Relaxed surfaces of MgAlWNbN4 (Pbcm)

Miller indices refer to the conventional cell with roughly a = 5.8 Å, b = 5.1 Å, c = 10.3 Å. A slab's termination, or an adsorbate's site, needn't be the most stable one. Unless it was free, the lattice is the bulk crystal's, which may come from another functional.

A (210) slab (20 Al, 20 Mg, 80 N, 20 Nb and 20 W atoms), relaxed in r2SCAN:
160
Lattice="10.3217 0 0 0 11.6826 0 0 0 28.3088" pbc="T T F"
Nb 7.741 6.555 7.522
Nb 7.741 9.596 7.538
W 7.741 0.776 7.599
W 7.741 3.58 7.59
N 6.364 2.11 8.235
N 9.119 2.11 8.235
N 6.438 5.082 8.214
N 9.045 5.082 8.214
N 6.391 8.142 8.299
N 9.091 8.142 8.299
N 6.318 11.016 8.334
N 9.165 11.016 8.334
Mg 0.035 3.652 9.041
Mg 5.126 3.652 9.041
Mg 0.03 6.596 9.045
Mg 5.131 6.596 9.045
Al 5.213 0.713 9.234
Al 10.27 0.713 9.234
Al 5.221 9.495 9.237
Al 10.262 9.495 9.237
N 1.141 2.095 9.936
N 4.02 2.095 9.936
N 1.253 8.126 9.905
N 3.908 8.126 9.905
N 1.165 10.892 9.852
N 3.996 10.892 9.852
Nb 7.741 2.243 10.014
W 7.741 5.109 9.961
N 1.232 5.16 9.988
N 3.929 5.16 9.988
W 7.741 8.018 9.974
Nb 7.741 10.979 10.008
Nb 2.58 0.699 10.68
Nb 2.58 3.638 10.667
W 2.58 6.593 10.699
W 2.58 9.495 10.705
N 6.424 6.521 10.796
N 9.059 6.521 10.796
N 6.438 9.466 10.792
N 9.044 9.466 10.792
N 6.37 0.805 10.855
N 9.113 0.805 10.855
N 6.348 3.7 10.864
N 9.135 3.7 10.864
Al 0.024 2.203 11.606
Al 5.136 2.203 11.606
Al 0.019 5.126 11.566
Al 5.142 5.126 11.566
Mg 0.007 8.024 11.625
Mg 5.154 8.024 11.625
Mg 0.009 10.952 11.66
Mg 5.152 10.952 11.66
N 1.276 0.781 12.43
N 3.885 0.781 12.43
N 1.211 3.604 12.368
N 3.95 3.604 12.368
N 1.201 6.506 12.421
N 3.96 6.506 12.421
W 7.741 0.721 12.525
Nb 7.741 3.674 12.523
Nb 7.741 6.596 12.5
N 1.277 9.52 12.476
N 3.884 9.52 12.476
W 7.741 9.487 12.503
Nb 2.58 8.016 13.248
W 2.58 2.187 13.278
N 6.418 2.163 13.294
N 9.064 2.163 13.294
Nb 2.58 5.087 13.254
N 6.347 5.189 13.345
N 9.135 5.189 13.345
W 2.58 10.961 13.268
N 6.343 8.077 13.397
N 9.139 8.077 13.397
N 6.416 10.89 13.351
N 9.067 10.89 13.351
Mg 5.163 3.647 14.145
Mg 10.32 3.647 14.145
Al 0 6.567 14.142
Al 5.161 6.567 14.142
Mg 0.002 0.729 14.164
Mg 5.159 0.729 14.164
Al 0 9.491 14.167
Al 5.161 9.491 14.167
N 1.182 7.982 14.912
N 3.978 7.982 14.912
N 1.257 2.213 15.015
N 3.903 2.213 15.015
W 7.741 2.189 15.031
W 7.741 5.097 15.04
N 1.255 5.168 14.957
N 3.906 5.168 14.957
N 1.187 10.869 14.964
N 3.974 10.869 14.964
Nb 7.741 8.042 15.06
Nb 7.741 10.971 15.055
Nb 2.58 0.702 15.786
W 2.58 3.655 15.784
N 6.438 6.538 15.833
N 9.045 6.538 15.833
W 2.58 6.572 15.806
Nb 2.58 9.462 15.808
N 6.372 0.771 15.94
N 9.111 0.771 15.94
N 6.437 3.595 15.879
N 9.045 3.595 15.879
N 6.362 9.553 15.888
N 9.121 9.553 15.888
Mg 5.169 5.106 16.649
Mg 10.313 5.106 16.649
Al 5.185 2.173 16.702
Al 10.297 2.173 16.702
Mg 5.168 8.034 16.684
Mg 10.315 8.034 16.684
Al 5.179 10.933 16.743
Al 10.303 10.933 16.743
N 1.187 0.676 17.444
N 3.974 0.676 17.444
N 1.209 3.571 17.454
N 3.952 3.571 17.454
N 1.278 6.592 17.517
N 3.883 6.592 17.517
N 1.263 9.537 17.513
N 3.898 9.537 17.513
Nb 7.741 0.737 17.641
Nb 7.741 3.677 17.629
W 7.741 6.563 17.604
W 7.741 9.465 17.61
Nb 2.58 2.132 18.294
Nb 2.58 5.079 18.301
W 2.58 8.04 18.334
W 2.58 10.949 18.348
N 6.393 10.898 18.321
N 9.09 10.898 18.321
N 6.302 2.281 18.373
N 9.18 2.281 18.373
N 6.414 7.932 18.404
N 9.069 7.932 18.404
N 6.326 5.166 18.456
N 9.157 5.166 18.456
Al 0.052 3.663 19.075
Al 5.109 3.663 19.075
Al 0.06 6.563 19.072
Al 5.101 6.563 19.072
Mg 5.196 0.723 19.268
Mg 10.287 0.723 19.268
Mg 5.191 9.462 19.264
Mg 10.292 9.462 19.264
N 1.157 5.042 19.975
N 4.004 5.042 19.975
N 1.231 7.916 20.01
N 3.93 7.916 20.01
N 1.203 2.265 20.074
N 3.958 2.265 20.074
N 1.277 10.976 20.095
N 3.884 10.976 20.095
W 2.58 0.796 20.719
W 2.58 3.599 20.71
Nb 2.58 6.463 20.77
Nb 2.58 9.503 20.786

A (001) slab (4 Al, 4 Mg, 16 N, 4 Nb and 4 W atoms), relaxed in r2SCAN:
32
Lattice="5.0556 0 0 0 5.852 0 0 0 25.1017" pbc="T T F"
Mg 1.361 0.735 7.495
Al 1.267 3.656 7.722
N 0.454 2.211 8.627
N 2.829 3.686 8.738
N 0.496 5.112 8.651
N 2.946 0.712 8.76
W 4.627 0.72 9.915
Nb 4.565 3.668 9.921
Nb 2.1 2.17 9.997
W 2.136 5.152 10.001
N 3.026 0.76 11.311
N 0.337 2.226 11.343
N 0.453 5.089 11.272
N 2.89 3.634 11.386
Mg 1.243 0.73 12.541
Al 1.252 3.662 12.542
Al 3.804 2.19 12.559
Mg 3.812 5.122 12.561
N 2.166 2.218 13.716
N 4.602 0.763 13.83
N 4.718 3.626 13.759
N 2.03 5.092 13.791
W 2.919 0.7 15.101
Nb 2.956 3.682 15.104
Nb 0.491 2.184 15.181
W 0.428 5.132 15.187
N 2.11 5.14 16.342
N 2.226 2.166 16.364
N 4.559 0.74 16.45
N 4.602 3.641 16.475
Al 3.789 2.196 17.38
Mg 3.694 5.117 17.606

A (010) slab (12 Al, 12 Mg, 48 N, 12 Nb and 12 W atoms), relaxed in r2SCAN:
96
Lattice="5.852 0 0 0 10.3217 0 0 0 30.8365" pbc="T T F"
Nb 2.202 2.58 7.496
W 5.091 2.58 7.652
N 3.594 1.198 8.231
N 3.594 3.963 8.231
N 0.767 1.244 8.32
N 0.767 3.917 8.32
Mg 5.117 5.21 9.045
Mg 5.117 10.273 9.045
Al 2.167 0.056 9.232
Al 2.167 5.105 9.232
N 0.779 6.389 9.876
N 0.779 9.094 9.876
W 0.719 2.58 9.99
Nb 3.664 2.58 9.991
N 3.622 6.326 9.989
N 3.622 9.156 9.989
Nb 2.194 7.741 10.706
W 5.143 7.741 10.694
N 2.215 1.211 10.783
N 2.215 3.95 10.783
N 5.086 1.261 10.871
N 5.086 3.9 10.871
Mg 0.72 5.168 11.629
Al 3.672 5.175 11.624
Mg 0.72 10.314 11.629
Al 3.672 10.307 11.624
N 5.093 6.441 12.378
N 5.093 9.042 12.378
Nb 2.183 2.58 12.493
W 5.129 2.58 12.513
N 2.224 6.36 12.506
N 2.224 9.122 12.506
N 3.629 1.179 13.269
N 3.629 3.982 13.269
W 0.726 7.741 13.263
Nb 3.663 7.741 13.296
N 0.759 1.255 13.39
N 0.759 3.906 13.39
Al 2.195 5.164 14.153
Mg 5.122 5.164 14.158
Al 2.195 10.318 14.153
Mg 5.122 10.319 14.158
N 0.764 6.42 14.919
N 0.764 9.063 14.919
W 0.721 2.58 15.036
Nb 3.664 2.58 15.004
N 3.629 6.347 15.043
N 3.629 9.136 15.043
N 2.223 1.186 15.794
N 2.223 3.975 15.794
Nb 2.188 7.741 15.832
W 5.131 7.741 15.801
N 5.088 1.259 15.918
N 5.088 3.902 15.918
Mg 0.73 0.003 16.678
Al 3.657 0.003 16.683
Mg 0.73 5.158 16.678
Al 3.657 5.157 16.683
N 5.093 6.416 17.446
N 5.093 9.067 17.446
Nb 2.189 2.58 17.541
W 5.126 2.58 17.574
N 2.222 6.34 17.567
N 2.222 9.143 17.567
N 3.628 1.199 18.33
N 3.628 3.961 18.33
W 0.723 7.741 18.323
Nb 3.669 7.741 18.344
N 0.759 1.28 18.458
N 0.759 3.881 18.458
Al 2.18 0.014 19.213
Mg 5.132 0.008 19.207
Al 2.18 5.147 19.213
Mg 5.132 5.153 19.207
N 0.766 6.422 19.966
N 0.766 9.06 19.966
W 0.709 2.58 20.142
Nb 3.658 2.58 20.13
N 3.637 6.372 20.053
N 3.637 9.111 20.053
N 2.23 1.165 20.847
N 2.23 3.995 20.847
Nb 2.188 7.741 20.846
W 5.133 7.741 20.847
N 5.073 1.228 20.961
N 5.073 3.933 20.961
Al 3.685 5.217 21.605
Al 3.685 10.266 21.605
Mg 0.735 0.049 21.791
Mg 0.735 5.112 21.791
N 5.085 6.404 22.516
N 5.085 9.078 22.516
N 2.258 6.359 22.605
N 2.258 9.124 22.605
W 0.761 7.741 23.185
Nb 3.65 7.741 23.34

A (102) slab (12 Al, 12 Mg, 48 N, 12 Nb and 12 W atoms), relaxed in r2SCAN:
96
Lattice="5.0556 0 0 0 15.6051 0 0 0 25.5127" pbc="T T F"
N 1.89 1.835 7.385
Mg 1.068 3.846 7.387
N 0.638 9.637 7.385
Mg 1.46 11.648 7.387
Nb 2.929 0.056 7.535
N 0.218 5.824 7.534
Nb 4.655 7.859 7.535
N 2.31 13.626 7.534
N 4.51 3.124 8.392
N 3.074 10.927 8.392
W 0.273 1.143 8.481
Al 3.869 5.069 8.536
N 2.907 6.991 8.456
W 2.255 8.946 8.481
Al 3.715 12.872 8.536
N 4.677 14.793 8.456
N 2.172 4.303 9.2
Al 1.285 6.138 9.197
N 0.355 12.106 9.2
Al 1.243 13.941 9.197
W 2.9 2.239 9.348
W 4.683 10.042 9.348
N 2.04 0.228 9.367
N 0.487 8.031 9.367
Nb 0.434 3.35 10.33
N 4.706 5.354 10.273
Nb 2.094 11.153 10.33
N 2.877 13.157 10.273
N 4.544 1.411 10.4
Mg 3.799 7.245 10.379
N 3.04 9.214 10.4
Mg 3.785 15.048 10.379
Mg 1.26 0.532 11.3
Nb 2.959 4.459 11.299
N 2.062 6.397 11.269
Mg 1.268 8.335 11.3
Nb 4.624 12.262 11.299
N 0.466 14.2 11.269
N 2.163 2.451 11.399
N 0.365 10.253 11.399
Al 3.785 1.657 12.284
N 4.697 3.51 12.334
W 0.416 5.557 12.274
N 4.587 7.546 12.278
Al 3.799 9.46 12.284
N 2.887 11.312 12.334
W 2.112 13.359 12.274
N 2.997 15.349 12.278
N 0.359 0.879 13.179
Al 1.271 2.732 13.229
N 2.059 4.645 13.235
W 2.944 6.635 13.238
N 2.169 8.682 13.179
Al 1.257 10.534 13.229
N 0.469 12.448 13.235
W 4.639 14.437 13.238
N 2.893 1.938 14.114
N 4.69 9.741 14.114
Mg 3.796 3.857 14.212
N 4.59 5.795 14.243
Nb 0.431 7.733 14.214
Mg 3.788 11.659 14.212
N 2.994 13.597 14.243
Nb 2.097 15.535 14.214
N 0.512 2.978 15.113
Mg 1.271 4.946 15.133
N 2.016 10.78 15.113
Mg 1.257 12.749 15.133
Nb 4.622 1.039 15.183
N 2.178 6.837 15.24
Nb 2.961 8.841 15.183
N 0.35 14.64 15.24
N 3.015 4.161 16.145
N 4.568 11.964 16.145
W 2.156 2.15 16.165
W 0.372 9.952 16.165
N 2.883 0.086 16.313
Al 3.813 6.054 16.316
N 4.7 7.888 16.313
Al 3.771 13.856 16.316
W 4.782 3.246 17.032
Al 1.341 7.122 16.977
W 2.801 11.048 17.032
Al 1.187 14.925 16.977
N 0.546 1.265 17.121
N 0.379 5.201 17.056
N 1.982 9.068 17.121
N 2.149 13.003 17.056
Nb 2.127 4.333 17.978
N 2.746 6.368 17.979
Nb 0.401 12.135 17.978
N 4.838 14.17 17.979
Mg 3.988 0.543 18.125
N 3.166 2.554 18.127
Mg 3.596 8.346 18.125
N 4.417 10.357 18.127
